Relaxed structures: Pm-3m TmMg(100) on Fm-3m ZrN(100)

4 cells of TmMg(100) on 5 of ZrN(100), with [001] along [01-3]; the film is strained by −3.1% and −3.1% in the plane and +4.3% along its normal. The learned potential PET-MAD placed the film on the substrate, for up to three pairs of terminations. DFT then relaxed up to 6 Å on each side of the interface, with the rest of the substrate held and the rest of the film rigid, and the same atoms of each slab alone.

The interface (16 Mg, 30 N, 16 Tm and 30 Zr atoms), relaxed in r2SCAN+rVV10:
92
Lattice="3.2387 6.4773 0 -6.4773 3.2387 0 0 0 43.2" pbc="T T F"
N -6.473 3.24 7.275
N -3.234 3.24 7.275
N 0.004 3.24 7.275
N -3.234 6.478 7.275
N 0.004 6.478 7.275
Zr -1.618 1.62 7.478
Zr -4.856 4.858 7.478
Zr -1.618 4.858 7.478
Zr 1.621 4.858 7.478
Zr -1.618 8.097 7.478
N -1.617 1.619 9.63
N -4.856 4.857 9.63
N -1.617 4.857 9.63
N 1.621 4.857 9.63
N -1.617 8.096 9.63
Zr -3.239 3.237 9.663
Zr -0.001 3.237 9.663
Zr -3.239 6.476 9.663
Zr 0 6.476 9.663
Zr 3.238 6.476 9.663
N 0 0 11.939
Zr -1.619 1.619 11.939
N -3.239 3.239 11.939
N 0 3.239 11.939
Zr -4.858 4.858 11.939
Zr -1.619 4.858 11.939
Zr 1.619 4.858 11.939
N -3.239 6.477 11.939
N 0 6.477 11.939
Zr -1.619 8.097 11.939
Zr 0 0 14.229
N -1.619 1.619 14.229
Zr -3.239 3.239 14.229
Zr 0 3.239 14.229
N -4.858 4.858 14.229
N -1.619 4.858 14.229
N 1.619 4.858 14.229
Zr -3.239 6.477 14.229
Zr 0 6.477 14.229
N -1.619 8.097 14.229
N -3.23 3.238 16.537
N -0.009 3.239 16.537
Zr -4.858 4.858 16.495
N -3.238 6.487 16.536
N -3.239 9.707 16.537
Zr -1.624 1.61 16.555
Zr -1.614 4.868 16.555
Zr 1.609 4.863 16.555
N 0 6.478 16.559
Zr -1.609 8.092 16.555
N -4.858 4.858 18.736
Zr -3.23 3.25 18.777
Zr -0.008 3.228 18.777
Zr -3.25 6.486 18.776
Zr -3.228 9.708 18.776
N -1.573 1.608 18.86
N 1.608 4.812 18.86
N -1.666 4.87 18.86
Zr 0 6.478 18.866
N -1.608 8.143 18.86
Tm -1.314 1.481 21.284
Tm 1.481 4.551 21.284
Tm -1.925 4.997 21.283
Tm -1.482 8.404 21.283
Mg -4.859 4.859 23.442
Mg -0.002 6.479 23.609
Mg -1.623 3.239 23.799
Mg -3.239 8.099 23.8
Tm -0.795 0.786 25.663
Tm -4.026 2.447 25.664
Tm 0.783 4.033 25.661
Tm -2.447 5.694 25.663
Mg -1.621 3.24 27.595
Mg -4.86 4.859 27.595
Mg -0.002 6.479 27.595
Mg -3.241 8.098 27.595
Tm -0.812 0.811 29.543
Tm -4.05 2.43 29.543
Tm 0.807 4.05 29.543
Tm -2.431 5.669 29.543
Mg -1.619 3.24 31.563
Mg -4.858 4.859 31.563
Mg 0 6.478 31.563
Mg -3.239 8.098 31.563
Tm -0.811 0.811 33.606
Tm -4.049 2.43 33.606
Tm 0.809 4.049 33.606
Tm -2.43 5.668 33.606
Mg -1.619 3.24 35.682
Mg -4.858 4.859 35.682
Mg 0 6.478 35.682
Mg -3.239 8.098 35.682

The strained slab of Pm-3m TmMg(100) alone (16 Mg and 16 Tm atoms), relaxed in r2SCAN+rVV10:
32
Lattice="3.2387 6.4773 0 -6.4773 3.2387 0 0 0 28" pbc="T T F"
Tm -0.812 0.812 7.259
Tm -4.051 2.432 7.259
Tm 0.807 4.051 7.259
Tm -2.432 5.67 7.259
Mg -1.622 3.241 9.116
Mg -4.861 4.861 9.116
Mg -0.003 6.48 9.116
Mg -3.241 8.099 9.116
Tm -0.812 0.812 11.037
Tm -4.051 2.432 11.037
Tm 0.807 4.051 11.037
Tm -2.432 5.67 11.037
Mg -1.622 3.241 12.961
Mg -4.861 4.861 12.961
Mg -0.003 6.48 12.961
Mg -3.241 8.099 12.961
Tm -0.812 0.812 14.91
Tm -4.051 2.432 14.91
Tm 0.807 4.051 14.91
Tm -2.432 5.67 14.91
Mg -1.62 3.241 16.929
Mg -4.859 4.86 16.929
Mg -0.001 6.479 16.929
Mg -3.239 8.099 16.929
Tm -0.811 0.812 18.973
Tm -4.05 2.431 18.973
Tm 0.808 4.05 18.973
Tm -2.431 5.67 18.973
Mg -1.62 3.241 21.049
Mg -4.859 4.86 21.049
Mg -0.001 6.48 21.049
Mg -3.239 8.099 21.049

The interface (16 Mg, 30 N, 16 Tm and 30 Zr atoms), relaxed in r2SCAN+rVV10:
92
Lattice="3.2387 6.4773 0 -6.4773 3.2387 0 0 0 40.96" pbc="T T F"
N -6.473 3.24 6.516
N -3.234 3.24 6.516
N 0.004 3.24 6.516
N -3.234 6.478 6.516
N 0.004 6.478 6.516
Zr -1.618 1.62 6.72
Zr -4.856 4.858 6.72
Zr -1.618 4.858 6.72
Zr 1.621 4.858 6.72
Zr -1.618 8.097 6.72
N -1.617 1.619 8.871
Zr -3.239 3.237 8.904
Zr -0.001 3.237 8.904
N -4.856 4.857 8.871
N -1.617 4.857 8.871
N 1.621 4.857 8.871
Zr -3.239 6.476 8.904
Zr 0 6.476 8.904
Zr 3.238 6.476 8.904
N -1.617 8.096 8.871
N 0 0 11.181
Zr -1.619 1.619 11.181
N -3.239 3.239 11.181
N 0 3.239 11.181
Zr -4.858 4.858 11.181
Zr -1.619 4.858 11.181
Zr 1.619 4.858 11.181
N -3.239 6.477 11.181
N 0 6.477 11.181
Zr -1.619 8.097 11.181
Zr 0 0 13.471
N -1.619 1.619 13.471
Zr -3.239 3.239 13.471
Zr 0 3.239 13.471
N -4.858 4.858 13.471
N -1.619 4.858 13.471
N 1.619 4.858 13.471
Zr -3.239 6.477 13.471
Zr 0 6.477 13.471
N -1.619 8.097 13.471
N 0 0 15.783
Zr -1.618 1.619 15.779
N -3.234 3.239 15.807
N 0 3.244 15.807
Zr -4.859 4.856 15.779
Zr -1.619 4.858 15.778
Zr 1.62 4.86 15.779
N -3.239 6.473 15.807
N -0.005 6.478 15.807
Zr -1.621 8.098 15.779
Zr -0.001 0.001 18.031
N -1.602 1.621 18.029
N -4.857 4.84 18.029
N -1.619 4.858 18.048
N 1.617 4.876 18.028
N -1.638 8.096 18.028
Zr -3.18 3.232 18.096
Zr 0.008 3.298 18.096
Zr -3.247 6.418 18.096
Zr -0.06 6.486 18.096
Mg -1.398 1.702 20.221
Mg -4.777 4.634 20.221
Mg 1.539 5.079 20.218
Mg -1.844 8.018 20.219
Tm -1.62 4.864 21.138
Tm -3.245 1.632 22.574
Tm 1.598 3.24 22.574
Tm 3.229 6.479 22.591
Mg -0.877 2.57 24.339
Mg -3.921 4.11 24.336
Mg 0.658 5.617 24.332
Mg -2.384 7.149 24.329
Tm 1.608 3.243 26.311
Tm -1.631 4.862 26.311
Tm 3.227 6.481 26.311
Tm -0.012 8.101 26.311
Mg -0.821 2.433 28.259
Mg -4.06 4.052 28.259
Mg 0.798 5.672 28.259
Mg -2.441 7.291 28.259
Tm 1.604 3.243 30.277
Tm -1.634 4.862 30.277
Tm 3.224 6.481 30.277
Tm -0.015 8.101 30.277
Mg -0.82 2.435 32.296
Mg -4.059 4.054 32.296
Mg 0.799 5.673 32.296
Mg -2.439 7.293 32.296
Tm 1.609 3.243 34.266
Tm -1.63 4.862 34.266
Tm 3.228 6.482 34.266
Tm -0.01 8.101 34.266

The strained slab of Pm-3m TmMg(100) alone (16 Mg and 16 Tm atoms), relaxed in r2SCAN+rVV10:
32
Lattice="3.2387 6.4773 0 -6.4773 3.2387 0 0 0 28" pbc="T T F"
Mg -0.828 2.438 7.118
Mg -4.066 4.058 7.118
Mg 0.792 5.677 7.118
Mg -2.447 7.296 7.118
Tm -0.018 0.009 9.178
Tm -3.257 1.629 9.178
Tm 1.601 3.248 9.178
Tm -1.637 4.867 9.178
Mg -0.828 2.438 11.142
Mg -4.067 4.058 11.142
Mg 0.791 5.677 11.142
Mg -2.447 7.296 11.142
Tm -0.018 0.009 13.091
Tm -3.257 1.629 13.091
Tm 1.601 3.248 13.091
Tm -1.638 4.867 13.091
Mg -0.828 2.438 15.039
Mg -4.067 4.058 15.039
Mg 0.791 5.677 15.039
Mg -2.447 7.296 15.039
Tm 1.597 3.248 17.057
Tm -1.641 4.867 17.057
Tm 3.217 6.487 17.057
Tm -0.022 8.106 17.057
Mg -0.827 2.44 19.076
Mg -4.066 4.059 19.076
Mg 0.792 5.679 19.076
Mg -2.446 7.298 19.076
Tm -0.017 0.009 21.047
Tm -3.256 1.629 21.047
Tm 1.602 3.248 21.047
Tm -1.636 4.867 21.047
